Relaxed structures from a DFT study of EtSH adsorbed on Si(100)-(2×1), with one OH and one H on each dimer, and every OH on the same side of the row

They can include metastable forms and reference structures, such as a clean host or a free molecule. Learned potentials proposed many of the starting structures, and made any amorphous part.

A slab (C2H30O4SSi56), relaxed in r2SCAN+rVV10 with the first 32 atoms held:
93
Lattice="10.8715 0 0 0 10.8715 0 0 0 32" pbc="T T F"
H 0.806 0.806 5.006
H 6.239 0.804 5
H 1.912 1.912 5.006
H 7.35 1.914 5
H 3.524 3.524 5.006
H 8.957 3.522 5
H 4.63 4.63 5.006
H 10.068 4.632 5
H 0.804 6.239 5
H 6.242 6.242 5.006
H 7.348 7.348 5.006
H 1.914 7.35 5
H 3.522 8.957 5
H 8.959 8.959 5.006
H 4.632 10.068 5
H 10.066 10.066 5.006
Si 0 0 5.928
Si 5.436 0 5.928
Si 2.718 2.718 5.928
Si 8.154 2.718 5.928
Si 0 5.436 5.928
Si 5.436 5.436 5.928
Si 2.718 8.154 5.928
Si 8.154 8.154 5.928
Si 4.077 1.359 7.287
Si 9.513 1.359 7.287
Si 1.359 4.077 7.287
Si 6.795 4.077 7.287
Si 4.077 6.795 7.287
Si 9.513 6.795 7.287
Si 1.359 9.513 7.287
Si 6.795 9.513 7.287
Si 8.133 0.025 8.643
Si 5.461 2.706 8.644
Si 10.848 2.739 8.644
Si 8.167 5.41 8.645
Si 2.697 5.461 8.645
Si 0.031 8.136 8.642
Si 5.411 8.175 8.645
Si 2.735 10.842 8.643
Si 1.35 1.347 9.919
Si 4.086 4.091 9.927
Si 6.777 6.782 9.927
Si 9.526 9.522 9.917
Si 6.8 1.369 10.075
Si 9.507 4.074 10.077
Si 1.369 6.803 10.082
Si 4.068 9.503 10.082
Si 2.744 2.687 11.206
Si 8.187 8.123 11.201
Si 10.867 0.004 11.27
Si 5.418 5.449 11.291
Si 5.435 0.001 11.45
Si 8.156 2.718 11.492
Si 0.005 5.434 11.455
Si 2.726 8.145 11.51
Si 1.442 3.982 12.644
Si 6.882 9.426 12.63
Si 4.018 1.417 12.72
Si 6.725 4.146 12.742
Si 9.455 6.853 12.719
Si 1.293 9.583 12.744
Si 9.575 1.298 12.776
Si 4.126 6.725 12.828
Si 2.22 0.514 13.941
Si 0.526 2.247 13.946
Si 4.934 3.208 13.944
Si 7.659 5.943 13.94
Si 5.984 7.692 13.935
Si 10.361 8.654 13.935
Si 8.618 10.332 13.92
Si 3.166 4.862 13.969
H 2.599 0.165 15.344
H 5.292 2.825 15.345
H 8.028 5.598 15.348
H 10.688 8.29 15.346
O 7.963 10.593 15.44
O 0.133 2.758 15.476
O 2.488 5.03 15.472
O 5.68 8.268 15.477
H 6.264 8.993 15.737
H 0.713 3.458 15.806
H 3.084 8.295 15.986
H 8.485 0.243 16.058
H 3.074 5.341 16.201
H 1.766 7.323 16.655
H 5.181 6.74 16.852
C 2.49 8.106 16.882
H 1.941 9.021 17.121
S 4.357 6.194 17.769
C 3.379 7.716 18.047
H 4.084 8.508 18.298
H 2.792 7.504 18.942

A slab (C2H30O4SSi56), relaxed in r2SCAN+rVV10 with the first 32 atoms held:
93
Lattice="10.8715 0 0 0 10.8715 0 0 0 32" pbc="T T F"
H 0.806 0.806 5.006
H 6.239 0.804 5
H 1.912 1.912 5.006
H 7.35 1.914 5
H 3.524 3.524 5.006
H 8.957 3.522 5
H 4.63 4.63 5.006
H 10.068 4.632 5
H 0.804 6.239 5
H 6.242 6.242 5.006
H 7.348 7.348 5.006
H 1.914 7.35 5
H 3.522 8.957 5
H 8.959 8.959 5.006
H 4.632 10.068 5
H 10.066 10.066 5.006
Si 0 0 5.928
Si 5.436 0 5.928
Si 2.718 2.718 5.928
Si 8.154 2.718 5.928
Si 0 5.436 5.928
Si 5.436 5.436 5.928
Si 2.718 8.154 5.928
Si 8.154 8.154 5.928
Si 4.077 1.359 7.287
Si 9.513 1.359 7.287
Si 1.359 4.077 7.287
Si 6.795 4.077 7.287
Si 4.077 6.795 7.287
Si 9.513 6.795 7.287
Si 1.359 9.513 7.287
Si 6.795 9.513 7.287
Si 8.133 0.025 8.643
Si 5.459 2.706 8.644
Si 10.848 2.739 8.644
Si 8.17 5.41 8.643
Si 2.697 5.46 8.645
Si 0.03 8.134 8.642
Si 5.411 8.175 8.644
Si 2.735 10.845 8.644
Si 1.351 1.351 9.922
Si 4.082 4.089 9.928
Si 6.781 6.784 9.922
Si 9.525 9.521 9.915
Si 6.799 1.369 10.075
Si 9.508 4.074 10.079
Si 1.365 6.8 10.083
Si 4.069 9.505 10.08
Si 2.738 2.696 11.218
Si 8.185 8.124 11.201
Si 10.868 0.001 11.266
Si 5.424 5.447 11.28
Si 5.435 0.002 11.451
Si 8.155 2.719 11.49
Si 0.007 5.43 11.464
Si 2.724 8.146 11.503
Si 6.88 9.425 12.634
Si 4.017 1.418 12.721
Si 1.446 3.991 12.674
Si 6.724 4.147 12.742
Si 9.451 6.853 12.718
Si 1.292 9.581 12.743
Si 9.575 1.294 12.767
Si 4.134 6.726 12.807
Si 2.219 0.511 13.94
Si 0.518 2.237 13.946
Si 4.934 3.205 13.946
Si 7.657 5.945 13.943
Si 5.977 7.69 13.936
Si 10.358 8.653 13.934
Si 8.619 10.333 13.919
Si 3.195 4.884 13.981
H 2.596 0.16 15.343
H 5.3 2.823 15.344
H 8.031 5.595 15.347
H 10.687 8.29 15.345
O 7.975 10.602 15.442
O 0.084 2.704 15.481
O 2.678 5.107 15.536
O 5.631 8.269 15.466
H 6.232 8.973 15.744
H 2.54 6.033 15.841
H 0.666 3.363 15.877
H 3.387 8.568 15.928
H 8.516 0.235 16.057
S 2.511 7.998 16.777
H 4.493 6.814 17.417
C 3.773 7.42 17.965
H 4.969 9.215 18.013
H 3.228 6.764 18.646
C 4.448 8.556 18.709
H 3.722 9.153 19.261
H 5.181 8.16 19.416

A slab (C2H30O4SSi56), relaxed in r2SCAN+rVV10 with the first 32 atoms held:
93
Lattice="10.8715 0 0 0 10.8715 0 0 0 32" pbc="T T F"
H 0.806 0.806 5.006
H 6.239 0.804 5
H 1.912 1.912 5.006
H 7.35 1.914 5
H 3.524 3.524 5.006
H 8.957 3.522 5
H 4.63 4.63 5.006
H 10.068 4.632 5
H 0.804 6.239 5
H 6.242 6.242 5.006
H 7.348 7.348 5.006
H 1.914 7.35 5
H 3.522 8.957 5
H 8.959 8.959 5.006
H 4.632 10.068 5
H 10.066 10.066 5.006
Si 0 0 5.928
Si 5.436 0 5.928
Si 2.718 2.718 5.928
Si 8.154 2.718 5.928
Si 0 5.436 5.928
Si 5.436 5.436 5.928
Si 2.718 8.154 5.928
Si 8.154 8.154 5.928
Si 4.077 1.359 7.287
Si 9.513 1.359 7.287
Si 1.359 4.077 7.287
Si 6.795 4.077 7.287
Si 4.077 6.795 7.287
Si 9.513 6.795 7.287
Si 1.359 9.513 7.287
Si 6.795 9.513 7.287
Si 8.132 0.025 8.643
Si 5.462 2.706 8.644
Si 10.847 2.74 8.644
Si 8.167 5.41 8.645
Si 2.697 5.46 8.645
Si 0.03 8.136 8.642
Si 5.412 8.174 8.645
Si 2.736 10.842 8.642
Si 1.35 1.347 9.917
Si 4.087 4.091 9.927
Si 6.779 6.783 9.928
Si 9.524 9.521 9.917
Si 6.801 1.369 10.077
Si 9.505 4.074 10.078
Si 1.367 6.802 10.082
Si 4.07 9.504 10.081
Si 2.746 2.686 11.204
Si 8.188 8.122 11.204
Si 10.865 0.005 11.267
Si 5.419 5.449 11.291
Si 5.438 0.002 11.452
Si 8.155 2.719 11.495
Si 0.004 5.433 11.456
Si 2.727 8.145 11.505
Si 1.442 3.98 12.641
Si 6.883 9.424 12.634
Si 4.02 1.419 12.72
Si 6.723 4.147 12.747
Si 9.455 6.852 12.725
Si 1.293 9.583 12.736
Si 9.576 1.297 12.777
Si 4.127 6.727 12.824
Si 2.221 0.51 13.934
Si 0.528 2.245 13.945
Si 4.929 3.213 13.948
Si 7.657 5.945 13.946
Si 5.979 7.693 13.941
Si 10.368 8.653 13.937
Si 8.622 10.33 13.924
Si 3.16 4.87 13.966
H 2.601 0.149 15.333
H 5.287 2.827 15.347
H 10.717 8.29 15.347
H 8.029 5.596 15.351
O 7.966 10.593 15.443
O 0.138 2.755 15.476
O 2.464 5.06 15.456
O 5.66 8.278 15.477
H 6.242 9.007 15.733
H 0.708 3.464 15.803
H 8.487 0.244 16.061
H 3.007 5.44 16.186
H 2.779 8.049 16.164
H 4.943 7.073 17.073
C 2.762 7.988 17.254
H 1.766 7.654 17.548
H 4.102 9.65 17.568
H 2.389 10.078 17.605
S 3.874 6.629 17.764
C 3.116 9.315 17.894
H 3.123 9.237 18.982
